Relaxed structures: Pnnm CaCl2(110) on R-3m KDyS2(10-14)

1 cell of CaCl2(110) on 1 of KDyS2(10-14), with [001] along [1-210]; the film is strained by −3.0% and −3.8% in the plane and +0.9% along its normal. The learned potential PET-MAD placed the film on the substrate, for up to three pairs of terminations. DFT then relaxed up to 6 Å on each side of the interface, with the rest of the substrate held and the rest of the film rigid, and the same atoms of each slab alone.

The interface (10 Ca, 20 Cl, 7 Dy, 7 K and 14 S atoms), relaxed in r2SCAN+rVV10:
58
Lattice="4.0184 0 0 0 8.6279 0 0 0 56" pbc="T T F"
K 0.005 5.969 7.347
S 2.012 8.453 7.341
Dy 0 1.564 7.726
S 2.011 3.482 7.693
S 0.001 1.685 10.371
Dy 2.009 3.602 10.442
K 2.011 7.853 10.444
S 0 5.452 10.621
S 2.009 3.582 13.219
K 0 1.142 13.4
Dy 0 5.456 13.4
S 2.009 7.329 13.581
S 0 5.454 16.153
K 2.009 3.013 16.334
Dy 2.009 7.327 16.334
S 0 0.573 16.515
S 2.009 7.325 19.087
Dy 0 0.571 19.268
K 0 4.885 19.268
S 2.009 2.444 19.449
S 0.004 0.592 22.036
Dy 2.011 2.46 22.183
K 2.013 6.816 22.296
S 0.007 4.385 22.385
S 2.02 2.487 24.858
Dy 0.011 4.273 25.066
K 0.02 8.624 25.317
S 2.023 6.057 25.664
Cl 2.039 0.62 27.583
Cl 0.017 3.852 27.989
Ca 2.029 5.737 28.488
Ca 0.03 1.265 29.195
Cl 0.021 7.201 29.454
Cl 2.039 2.079 30.771
Cl 2.043 5.408 31.55
Cl 0.035 8.353 32.953
Ca 2.046 1.424 33.379
Ca 0.036 5.738 33.379
Cl 0.038 3.124 33.809
Cl 2.045 6.028 35.188
Cl 2.045 0.955 36.089
Cl 0.035 3.857 37.471
Ca 0.036 1.241 37.898
Ca 2.046 5.556 37.897
Cl 0.038 7.255 38.327
Cl 2.045 1.532 39.707
Cl 2.045 5.087 40.607
Cl 0.035 7.988 41.99
Ca 2.046 1.06 42.416
Ca 0.036 5.373 42.416
Cl 0.038 2.759 42.846
Cl 2.045 5.839 44.171
Cl 2.042 0.579 45.166
Cl 0.037 3.727 46.32
Ca 2.046 5.414 46.812
Ca 0.031 1.068 47.028
Cl 0.039 6.983 47.732
Cl 2.039 1.627 48.647

The strained slab of Pnnm CaCl2(110) alone (10 Ca and 20 Cl atoms), relaxed in r2SCAN+rVV10:
30
Lattice="4.0184 0 0 0 8.6279 0 0 0 34.56" pbc="T T F"
Cl 2.043 0.914 6.526
Cl 0.042 4.186 7.459
Ca 0.035 1.474 8.149
Ca 2.052 5.756 8.367
Cl 0.044 7.446 8.853
Cl 2.05 1.958 10.018
Cl 2.052 5.337 11.01
Cl 0.043 8.414 12.34
Ca 2.054 1.485 12.766
Ca 0.044 5.798 12.767
Cl 0.046 3.184 13.196
Cl 2.053 6.089 14.576
Cl 2.053 1.016 15.476
Cl 0.043 3.918 16.859
Ca 0.044 1.302 17.285
Ca 2.054 5.617 17.285
Cl 0.046 7.316 17.715
Cl 2.053 1.593 19.094
Cl 2.053 5.148 19.994
Cl 0.043 8.049 21.377
Ca 2.054 1.121 21.803
Ca 0.044 5.434 21.804
Cl 0.046 2.82 22.233
Cl 2.053 5.9 23.558
Cl 2.05 0.639 24.553
Cl 0.045 3.788 25.707
Ca 2.054 5.475 26.199
Ca 0.039 1.129 26.415
Cl 0.047 7.044 27.119
Cl 2.047 1.688 28.035
